Relaxed structures from a DFT study of interstitial H near the interface of amorphous HfO2 on amorphous In3GaZn2O8

They can include metastable forms and reference structures, such as a clean host or a free molecule. Learned potentials proposed many of the starting structures, and made any amorphous part.

A periodic cell (Ga20HHf80In60O320Zn40, charge +1), relaxed in HSE06:
521
Lattice="11 11 0 -11 11 0 0 0 26.6804" pbc="T T T"
O 4.346 5.791 0.329
In 1.717 9.247 0.274
O 4.338 16.777 0.327
In 1.719 20.243 0.267
O -5.948 11.023 0.527
O 5.043 11.04 0.542
O -7.521 8.286 0.717
O 3.479 8.294 0.72
Ga 0.831 4.077 0.753
Ga 0.828 15.082 0.759
O -0.493 5.395 0.919
O -0.495 16.397 0.917
In -1.357 1.825 0.956
In -1.365 12.828 0.959
O 0.406 7.787 1.123
Zn -5.933 12.881 1.107
Zn 5.061 12.899 1.117
O 0.412 18.783 1.116
O -3.97 5.31 1.429
Zn -4.098 7.397 1.423
Zn 6.903 7.402 1.423
O -3.968 16.314 1.425
O -3.573 9.674 1.472
O 7.429 9.675 1.467
O -2.145 7.358 1.568
O -2.143 18.361 1.564
In -1.392 9.402 1.794
In -1.392 20.404 1.792
O 0.601 2.59 1.912
O 0.695 10.218 1.902
In -9.099 11.944 1.929
In 1.895 11.947 1.944
O 0.597 13.595 1.915
O 0.694 21.216 1.895
O 1.941 5.069 1.962
In -6.15 9.521 1.962
In 4.846 9.527 1.965
O 1.937 16.069 1.973
In 3.659 6.533 2.108
In 3.658 17.529 2.106
Zn -3.788 11.415 2.307
Zn 7.211 11.419 2.295
In -2.104 5.274 2.352
Ga 0.731 6.46 2.403
O -7.441 13.154 2.433
O 3.555 13.159 2.44
Zn -5.067 15.135 2.431
In -2.105 16.278 2.35
Ga 0.733 17.465 2.406
O -1.769 11.416 2.483
O 9.23 11.417 2.483
O -4.556 13.288 2.512
O 6.444 13.293 2.516
Zn 5.941 15.142 2.457
O -1.826 3.213 2.773
O -5.623 7.63 2.758
O 5.378 7.634 2.757
O -1.83 14.217 2.772
O -7.893 10.412 2.92
O 3.106 10.413 2.928
Zn 3.023 3.822 3.266
O 2.115 7.362 3.268
Zn 3.02 14.825 3.277
O 2.116 18.367 3.267
O 4.605 5.042 3.438
O 4.601 16.044 3.448
O -5.239 10.71 3.552
O 5.764 10.713 3.55
O -0.511 5.98 3.657
In 1.52 9.254 3.695
O -0.51 16.98 3.656
In 1.52 20.259 3.692
Zn -6.799 11.848 3.847
Zn 4.205 11.851 3.847
O -0.756 9.106 3.885
O -0.755 20.104 3.883
In 0 3.352 4.003
Zn -3.237 13.446 3.969
Zn 7.768 13.441 3.971
In -0.002 14.36 4
O -3.112 5.633 4.239
O -3.107 16.636 4.239
O 0.647 1.283 4.311
O 0.649 12.289 4.307
In -1.071 11.125 4.521
In 9.926 11.122 4.522
In -5.248 6.589 4.663
In 5.756 6.585 4.657
In -1.782 7.396 4.663
In -1.78 18.396 4.666
O 1.845 3.995 4.751
O 1.843 14.99 4.764
O -3.738 8.104 4.874
O 7.263 8.103 4.872
O -3.004 11.683 4.944
O 7.994 11.681 4.946
In -4.384 9.944 5.325
In 6.614 9.941 5.323
O -7.551 12.316 5.505
O 3.454 12.32 5.506
O -1.205 3.677 5.64
O -1.203 14.682 5.64
O 3.816 6.906 5.67
O -9.174 9.306 5.741
O 1.827 9.296 5.744
O -3.936 14.1 5.682
O 7.057 14.1 5.68
O 3.813 17.912 5.674
Ga -2.916 4.657 5.848
Ga -2.914 15.661 5.85
In 2.59 5.26 6.212
In 1.512 12.121 6.248
In 2.591 16.265 6.216
O -4.694 5.519 6.349
O -6.277 9.71 6.324
O 4.719 9.711 6.321
In -9.492 12.107 6.253
O -4.69 16.517 6.344
O -1.117 7.914 6.546
Ga -7.669 8.474 6.51
Ga 3.334 8.466 6.509
O -0.364 11.024 6.527
O 10.625 11.019 6.53
O -1.112 18.91 6.549
Ga -6.762 11.406 6.909
Ga 4.242 11.407 6.909
In 7.605 12.428 6.949
Zn -5.501 14.595 6.859
Zn 5.498 14.601 6.865
Zn 0.296 9.162 6.971
In -3.387 12.43 6.95
Zn 0.295 20.163 6.972
O -3.573 10.366 7.206
O 7.412 10.365 7.209
O -5.447 12.571 7.392
O 5.548 12.577 7.403
O 3.825 4.253 7.482
O -2.201 5.298 7.451
O 1.013 5.495 7.484
O 3.823 15.258 7.488
O -2.198 16.302 7.456
O 1.009 16.505 7.479
In -0.438 3.959 7.661
In -0.434 14.964 7.655
O 0.831 2.234 7.918
Ga -1.865 7.03 7.93
O -8.279 11.279 7.914
O 2.721 11.288 7.913
O 0.838 13.24 7.923
Ga -1.858 18.035 7.939
O -1.941 2.302 8.07
O -1.93 13.304 8.072
Zn -4.636 6.053 8.167
O 2.814 8.1 8.244
Zn -4.628 17.047 8.16
O 2.804 19.108 8.243
In -0.704 11.573 8.561
In 10.284 11.571 8.566
O -3.47 7.55 8.74
O 7.533 7.55 8.741
O -4.671 15.074 8.797
O 6.328 15.084 8.807
O 0.467 9.761 8.861
O 0.459 20.757 8.862
Zn 1.467 6.706 8.97
Zn 1.462 17.724 8.962
In -3.978 9.649 9.081
In 7.017 9.659 9.091
O -0.61 7.002 9.276
Zn 2.148 12.913 9.336
O -0.599 18.015 9.289
Zn -5.589 12.314 9.402
Zn 5.407 12.321 9.415
Zn -8.88 12.918 9.352
In 4.301 4.45 9.523
In -8.403 9.777 9.523
In 2.611 9.777 9.513
In 4.305 15.468 9.527
O -5.983 10.38 9.577
O 4.996 10.388 9.581
In -2.99 3.349 9.743
O -1.971 10.033 9.737
O 9.019 10.036 9.741
O 7.272 12.248 9.735
O -3.721 12.259 9.723
In -2.991 14.355 9.743
O -0.979 4.223 9.787
O -5.733 6.421 9.829
O 5.28 6.398 9.817
O -0.971 15.232 9.782
O -7.025 13.444 9.882
O 3.977 13.463 9.895
O 2.666 5.643 10.246
Ga -0.513 8.783 10.242
O 2.661 16.66 10.224
Ga -0.512 19.798 10.256
O -0.593 1.193 10.517
O -0.585 12.179 10.521
O 1.29 8.011 10.673
O -8.695 11.434 10.74
O 2.325 11.441 10.738
O 1.317 19.032 10.707
Ga -1.208 5.893 10.768
Ga -1.207 16.901 10.773
In 7.008 7.043 10.979
In -4 7.052 10.986
In 3.804 7.159 11.105
In 3.774 18.183 11.123
O 1.636 2.943 11.178
O -2.997 5.27 11.17
O -4.346 9.074 11.171
O 6.62 9.057 11.158
In -2.502 11.567 11.235
O 1.639 13.957 11.211
O -2.992 16.253 11.167
O -1.828 7.664 11.323
In 8.509 11.579 11.253
O -1.851 18.654 11.327
O -7.434 9.143 11.539
O 3.546 9.114 11.521
Ga -5.841 10.122 11.536
Ga 5.137 10.114 11.539
In -0.402 14.026 11.536
In -0.404 3.021 11.579
O -2.501 2.703 11.764
Zn -10.259 11.382 11.839
Zn 0.755 11.376 11.816
O -2.481 13.692 11.767
In -7.446 12.9 11.916
In 3.546 12.916 11.929
In 2.036 4.754 12.096
O -0.171 9.683 12.129
O -6.954 15.04 12.108
O 4.016 15.062 12.124
In 2.019 15.811 12.064
O -0.217 20.685 12.074
O -0.124 5.223 12.154
O -5.575 11.875 12.223
O 5.389 11.87 12.236
O -0.131 16.235 12.164
O -5.604 6.742 12.546
O 5.408 6.729 12.538
In 1.329 8.253 12.727
In 1.317 19.34 12.775
Zn -2.983 4.201 12.901
Zn -2.94 15.2 12.908
O -2.892 10.725 13.049
O 8.042 10.703 13.034
In -1.872 8.786 13.085
In -1.904 19.804 13.075
O -0.191 1.506 13.157
O 2.61 6.563 13.157
O -0.138 12.522 13.161
O 2.581 17.604 13.158
Ga 4.986 5.07 13.26
Ga 4.955 16.093 13.278
O -8.387 12.003 13.562
O 2.583 12.003 13.592
O 5.186 9.838 13.66
O -5.796 9.853 13.668
O -0.295 7.465 13.843
O -4.59 15.093 13.81
O 6.369 15.087 13.812
O 1.221 3.915 13.939
O -0.32 18.525 13.858
Zn -5.132 8.046 13.975
Zn 5.861 8.032 13.982
O 1.27 15.01 13.957
O -3.27 7.75 14.102
O 7.723 7.733 14.101
Hf -4.652 11.419 14.216
Hf 6.334 11.407 14.218
Zn -7.625 10.369 14.331
Zn 3.376 10.355 14.348
O -1.823 4.585 14.407
Hf -0.043 5.552 14.352
O -1.751 15.529 14.413
Hf -0.042 16.633 14.37
H 0.595 10.161 14.514
O -8.773 8.777 14.645
O 2.216 8.767 14.601
Zn -1.302 11.826 14.579
Hf 1.22 13.18 14.626
Hf 1.18 2.015 14.684
Zn 9.762 11.737 14.704
O 4.316 5.289 14.99
O 4.3 16.304 15.014
O -5.783 12.928 15.101
O 5.191 12.922 15.107
Hf 3.12 6.971 15.287
O 0.281 10.609 15.304
Hf 3.127 18.01 15.34
O -10.522 10.958 15.394
O 8.045 11.448 15.407
O -2.943 11.48 15.399
Zn -2.725 6.72 15.575
Zn -2.726 17.733 15.594
O -0.572 2.443 15.66
O -6.109 7.978 15.67
O 4.862 7.967 15.672
O -0.502 13.352 15.676
O 1.481 5.904 15.798
Hf -5.169 14.903 15.783
Hf 5.799 14.898 15.784
O 1.467 16.942 15.812
O -1.003 5.94 16.237
O 5.797 10.742 16.167
O -5.148 10.759 16.18
O -8.546 13.376 16.229
O 2.44 13.372 16.228
O -1.005 16.954 16.24
O -7.887 10.725 16.287
O 3.024 10.733 16.288
Hf -1.763 3.862 16.432
O -4.056 5.447 16.388
O -3.493 13.828 16.39
O 7.464 13.812 16.4
Hf -1.699 14.842 16.436
O -4.077 16.478 16.391
Hf -9.633 9.749 16.676
Hf 1.413 9.601 16.829
Hf -6.656 12.212 16.849
Hf 4.314 12.196 16.85
O -3.356 7.937 17.076
O 7.635 7.952 17.07
O 2.446 7.852 17.223
Hf -5.188 8.935 17.2
Hf 5.798 8.923 17.201
Hf -3.207 11.93 17.327
Hf 7.782 11.932 17.334
O -6.341 14.392 17.341
O 4.619 14.385 17.344
O 2.479 18.836 17.257
O -0.217 8.253 17.436
O -0.21 19.299 17.384
O 0.138 4.122 17.589
Hf 0.606 6.354 17.626
O 0.155 15.108 17.58
Hf 0.655 17.437 17.65
O -1.518 10.696 17.688
O 9.466 10.702 17.676
Hf 2.029 3.316 17.909
Hf 2.035 14.315 17.92
O -1.758 2.096 18.244
O -2.354 4.675 18.214
O -1.741 13.098 18.238
O -2.347 15.667 18.188
O -5.049 12.278 18.32
O 5.931 12.271 18.32
Hf -1.962 19.825 18.348
Hf -3.916 6.028 18.353
O -5.689 7.396 18.433
Hf -1.971 8.818 18.373
Hf -3.908 17.021 18.356
O 5.316 7.398 18.452
O -6.5 9.902 18.524
O 4.487 9.898 18.529
O -3.778 10.034 18.52
O 7.209 10.038 18.515
O 1.285 10.639 18.518
O -9.712 10.685 18.473
O 2.173 5.196 18.692
O -7.634 12.891 18.681
O 3.356 12.867 18.683
O 2.184 16.188 18.709
O 0.899 2.149 19.12
O 0.902 13.13 19.125
Hf -0.509 0.579 19.232
Hf -0.523 11.582 19.258
O -5.008 15.802 19.321
O 5.977 15.803 19.309
Hf -0.941 3.69 19.437
Hf -7.372 8.157 19.399
Hf -0.941 14.698 19.434
O -0.301 5.897 19.51
O -2.654 7.195 19.513
Hf 3.685 8.162 19.49
Hf -5.753 13.995 19.455
Hf 5.237 13.996 19.453
O -0.306 16.883 19.498
O -2.643 18.201 19.498
O 1.512 18.73 19.743
O 1.569 7.757 19.801
O -0.98 9.501 20.02
Hf -5.102 10.7 20.035
Hf 5.893 10.715 20.029
O -0.98 20.505 19.999
Hf -8.498 11.684 20.094
Hf 2.496 11.701 20.13
O -4.165 13.441 20.512
O 6.826 13.442 20.51
Hf 1.548 5.8 20.637
Hf 1.538 16.794 20.637
O -1.161 1.958 20.703
O -2.281 4.51 20.729
O 3.661 6.523 20.663
O -8.28 9.723 20.742
O -6.48 12.039 20.726
O 4.515 12.048 20.739
O -1.175 12.966 20.705
O -2.293 15.519 20.711
O 3.632 17.569 20.657
O 2.729 9.757 20.799
O -5.93 9.033 20.905
O 5.065 9.03 20.923
O 0.497 4.009 21.029
O -10.357 11.2 21.001
O 0.629 11.21 21.024
O 0.486 15.006 21.033
Hf -1.691 17.353 21.141
Hf -1.688 6.35 21.151
Hf 0.718 9.094 21.217
O -6.681 14.689 21.166
O 4.301 14.697 21.152
Hf 0.711 20.086 21.192
O -3.671 10.633 21.381
O 7.312 10.633 21.381
O -8.691 12.935 21.717
O 2.296 12.949 21.74
O 0.12 6.994 21.883
O 0.117 17.993 21.873
Hf -3.502 14.494 21.996
Hf 7.491 14.494 21.997
Hf 0.328 2.162 22.079
O -2.943 7.614 22.108
Hf 0.306 13.167 22.099
O -2.948 18.615 22.1
Hf 4.399 16.504 22.234
Hf 4.402 5.489 22.263
O -4.583 5.215 22.388
O -4.579 16.214 22.397
O 2.263 5.646 22.539
O 2.262 16.645 22.534
Hf -7.093 9.144 22.602
Hf 3.9 9.168 22.644
Hf -2.779 9.528 22.671
Hf 8.219 9.529 22.665
Hf -6.837 13.148 22.661
Hf 4.158 13.168 22.671
O 1.97 8.575 22.849
O -0.763 9.405 22.812
O 1.969 19.571 22.82
O -0.767 20.409 22.795
O -2.134 5.365 23.076
O -6.784 11.038 23.12
O 4.21 11.064 23.142
O -2.129 16.364 23.067
O -2.105 2.625 23.279
O -6.197 7.377 23.27
O 4.794 7.389 23.282
O -4.795 13.364 23.255
O 6.198 13.368 23.26
O -2.087 13.624 23.272
O 4.043 15.063 23.639
O 0.602 0.688 23.717
O 4.039 4.043 23.654
O 0.598 11.694 23.732
O 0.428 3.259 23.817
Hf -3.727 6.591 23.806
Hf 1.354 6.87 23.831
O 0.432 14.268 23.827
Hf -3.72 17.589 23.804
Hf 1.358 17.875 23.826
O -2.373 10.919 24.248
O 8.624 10.918 24.245
O 7.297 8.649 24.264
O -3.712 8.652 24.267
Hf -1.28 4.222 24.556
O -7.789 12.82 24.562
O 3.217 12.852 24.582
Hf -1.279 15.229 24.558
Hf -0.48 10.257 24.701
Hf -3.452 12.704 24.67
Hf 7.543 12.708 24.676
Hf -0.478 21.258 24.687
O -7.244 9.206 24.846
O -0.058 5.916 24.915
O 3.76 9.226 24.861
O -4.857 11.203 24.941
O 6.145 11.202 24.95
O -0.056 16.923 24.909
O -5.234 5.813 25.005
O 5.765 5.815 24.999
O 2.819 6.316 25.048
O 2.818 17.315 25.043
O 0.599 19.517 25.239
Hf 1.175 1.909 25.257
O 0.595 8.514 25.251
Hf -6.866 11.12 25.268
Hf 4.136 11.145 25.287
Hf 1.17 12.914 25.271
O -2.961 3.514 25.484
O -2.572 6.251 25.48
O -2.967 14.515 25.47
O -2.567 17.241 25.476
Hf 3.85 4.351 25.619
Hf -6.501 7.398 25.595
Hf 4.501 7.406 25.595
Hf 3.848 15.341 25.608
Hf -3.7 9.903 26.08
Hf 7.31 9.901 26.075
O -0.143 0.579 26.189
O -0.403 3.128 26.207
O -1.697 9.16 26.22
O -0.148 11.581 26.202
O -0.411 14.13 26.211
O -1.69 20.158 26.215
O 2.164 3.517 26.28
Zn -4.242 4.688 26.309
O 2.158 14.527 26.287
Zn -4.237 15.692 26.304
Hf -0.967 7.118 26.368
O -5.735 14.205 26.422
O 5.268 14.192 26.402
Hf -0.963 18.12 26.364
O -8.615 11.295 26.508
O 2.379 11.305 26.513
O -4.949 8.31 26.557
O 6.055 8.313 26.551
O -3.042 11.972 26.624
O 7.965 11.969 26.626
